Relaxed crystal structures

TaOCl2 (C2/m), relaxed in r2SCAN+D4:
{"group": "C2/m", "cell": {"a": 13.236, "b": 3.833, "c": 6.654, "beta": 105.29}, "sites": [["Ta", "4i", 0.0001, 0, 0.2821], ["O", "4i", 0.4991, 0, 0.73], ["Cl", "4i", 0.1319, 0, 0.0683], ["Cl", "4i", 0.1531, 0, 0.5813]]}

TiOCl2 (Imm2), relaxed in r2SCAN+D4:
{"group": "Imm2", "cell": {"a": 3.488, "b": 11.989, "c": 3.764}, "sites": [["Ti", "2a", 0, 0, 0.035], ["O", "2a", 0, 0, 0.481], ["Cl", "4d", 0, 0.3604, 0.4757]]}

Ta2O3Cl4 (C2/m), relaxed in r2SCAN+D4:
{"group": "C2/m", "cell": {"a": 15.72, "b": 3.798, "c": 6.819, "beta": 102.58}, "sites": [["Ta", "4i", 0.0562, 0, 0.2739], ["O", "2a", 0, 0, 0], ["O", "4i", 0.4481, 0, 0.6946], ["Cl", "4i", 0.0973, 0, 0.6579], ["Cl", "4i", 0.1974, 0, 0.241]]}

W2O3Cl4 (C2/m), relaxed in r2SCAN+D4:
{"group": "C2/m", "cell": {"a": 15.157, "b": 3.749, "c": 6.435, "beta": 95.85}, "sites": [["W", "4i", 0.0423, 0, 0.2822], ["O", "2a", 0, 0, 0], ["O", "4i", 0.4638, 0, 0.7008], ["Cl", "4i", 0.114, 0, 0.6432], ["Cl", "4i", 0.1848, 0, 0.1907]]}

TaNbO3Cl4 (P1), relaxed in r2SCAN+D4:
{"group": "P1", "cell": {"a": 8.08, "b": 3.817, "c": 6.806, "alpha": 89.69, "beta": 102.11, "gamma": 76.46}, "sites": [["Ta", "1a", 0.1124, 0.9618, 0.2739], ["Nb", "1a", 0.8849, 0.1093, 0.7262], ["O", "1a", -0.0012, 0.0205, -0.0017], ["O", "1a", 0.8934, 0.5756, 0.6933], ["O", "1a", 0.1044, 0.4649, 0.3013], ["Cl", "1a", 0.1937, 0.9159, 0.6552], ["Cl", "1a", 0.8056, 0.1134, 0.3393], ["Cl", "1a", 0.3945, 0.8214, 0.2377], ["Cl", "1a", 0.601, 0.2135, 0.7547]]}

Ta2O3BrCl3 (Cm), relaxed in r2SCAN+D4:
{"group": "Cm", "cell": {"a": 16.185, "b": 3.799, "c": 6.92, "beta": 104.87}, "sites": [["Ta", "2a", 0.0562, 0, 0.272], ["Ta", "2a", 0.9471, 0, 0.7211], ["O", "2a", -0.001, 0, -0.0019], ["O", "2a", 0.4511, 0, 0.69], ["O", "2a", 0.5523, 0, 0.3032], ["Br", "2a", 0.1078, 0, 0.6779], ["Cl", "2a", 0.908, 0, 0.3374], ["Cl", "2a", 0.1936, 0, 0.2438], ["Cl", "2a", 0.8075, 0, 0.7335]]}

Ta2O3BrCl3 (Cm), relaxed in r2SCAN+D4:
{"group": "Cm", "cell": {"a": 15.934, "b": 3.8, "c": 6.82, "beta": 101.17}, "sites": [["Ta", "2a", 0.0545, 0, 0.2739], ["Ta", "2a", 0.9442, 0, 0.7329], ["O", "2a", -0.0016, 0, 0.0037], ["O", "2a", 0.4483, 0, 0.7011], ["O", "2a", 0.5514, 0, 0.306], ["Cl", "2a", 0.0947, 0, 0.656], ["Cl", "2a", 0.9042, 0, 0.3508], ["Br", "2a", 0.2016, 0, 0.2259], ["Cl", "2a", 0.8048, 0, 0.7698]]}

Ta2O3BrCl3 (C2/m), relaxed in r2SCAN+D4:
{"group": "C2/m", "cell": {"a": 19.809, "b": 3.801, "c": 12.077, "beta": 114.36}, "sites": [["Ta", "4i", 0.0854, 0, 0.1474], ["Ta", "4i", 0.0855, 0, 0.4685], ["O", "2a", 0, 0, 0], ["O", "2c", 0, 0, 0.5], ["O", "4i", 0.5892, 0, 0.1684], ["O", "4i", 0.5882, 0, 0.4512], ["Cl", "4i", 0.1779, 0, 0.3713], ["Cl", "4i", 0.9934, 0, 0.2452], ["Cl", "4i", 0.1725, 0, 0.6643], ["Br", "4i", 0.1792, 0, 0.0658]]}
